Relaxed structures: GaAs0.3125Sb0.6875/In0.875Ga0.125As on InP(001)

Each layer is strained to the substrate's lattice, and an alloy is one quasirandom cell.

A superlattice of the two layers (As33Ga27In21Sb15), relaxed in r2SCAN:
96
Lattice="8.3226 0 0 0 8.3226 0 0 0 36.6875" pbc="T T T"
Ga 0.008 4.186 0.721
Ga 4.151 4.153 0.79
Ga 0.077 8.299 0.8
Ga 4.07 0.004 0.882
Sb 2.052 4.17 2.32
Sb 6.269 4.181 2.315
As 2.043 8.297 2.316
Sb 6.265 8.312 2.355
Ga 1.987 1.982 3.754
Ga 2.067 6.319 3.835
Ga 6.357 2.105 3.873
Ga 6.248 6.226 3.945
As 0.047 2.082 5.283
Sb 4.135 2.08 5.266
As 0.031 6.242 5.283
As 4.125 6.236 5.274
Ga 0.009 8.321 6.638
Ga 0.095 4.168 6.7
Ga 4.158 8.225 6.703
Ga 4.058 4.249 6.766
As 2.062 4.183 8.217
Sb 6.252 4.179 8.245
Sb 2.069 8.314 8.233
Sb 6.259 8.308 8.227
Ga 2.078 2.188 9.688
Ga 2.066 6.148 9.705
Ga 6.241 2.063 9.803
Ga 6.259 6.264 9.828
Sb 0.037 2.072 11.342
Sb 4.12 2.079 11.331
Sb 4.122 6.241 11.332
Sb 0.043 6.255 11.342
Ga 4.165 4.159 12.894
Ga 8.319 4.177 12.873
Ga 4.037 8.321 12.947
Ga 0.12 8.308 12.967
Sb 2.068 4.169 14.431
Sb 6.255 4.176 14.446
Sb 6.231 8.304 14.428
As 2.087 8.297 14.475
Ga 2.02 1.998 15.894
Ga 6.326 2.077 15.976
Ga 2.099 6.299 15.98
Ga 6.216 6.24 16.055
As 0.032 2.055 17.338
As 0.016 6.265 17.34
Sb 4.15 2.137 17.434
As 4.139 6.176 17.448
In 0.029 4.165 18.909
Ga 4.136 4.242 18.996
In 0.007 8.319 18.957
In 4.157 8.236 19.061
As 6.169 4.182 20.406
As 2.157 4.174 20.468
As 2.052 0.001 20.582
As 6.274 8.312 20.558
In 2.097 2.113 22.119
In 6.227 2.122 22.057
In 2.071 6.22 22.108
In 6.253 6.206 22.082
As 4.191 2.088 23.693
As 8.295 2.097 23.674
As 4.171 6.238 23.654
As 8.314 6.227 23.679
In 4.189 4.183 25.254
In 8.294 4.169 25.268
In 4.188 8.303 25.251
In 8.292 8.314 25.266
As 2.093 0.005 26.808
As 2.085 4.158 26.783
As 6.236 4.257 26.884
As 6.223 8.225 26.907
In 2.107 2.1 28.373
In 6.223 2.095 28.369
In 2.101 6.224 28.366
Ga 6.224 6.222 28.369
As 8.224 6.235 29.803
As 0 2.082 29.901
As 4.26 6.146 29.89
As 4.169 2.181 29.984
Ga 4.197 4.182 31.418
In 8.292 4.185 31.436
In 4.182 8.303 31.407
In 8.301 8.294 31.417
As 2.188 4.186 32.861
As 6.236 0.002 33
As 6.138 4.163 32.952
As 2.085 8.307 32.952
In 2.102 2.107 34.478
In 2.12 6.223 34.508
In 6.218 2.08 34.564
In 6.203 6.246 34.556
As 0.029 2.078 36.102
As 0.021 6.25 36.069
As 4.127 2.059 36.153
As 4.139 6.26 36.174
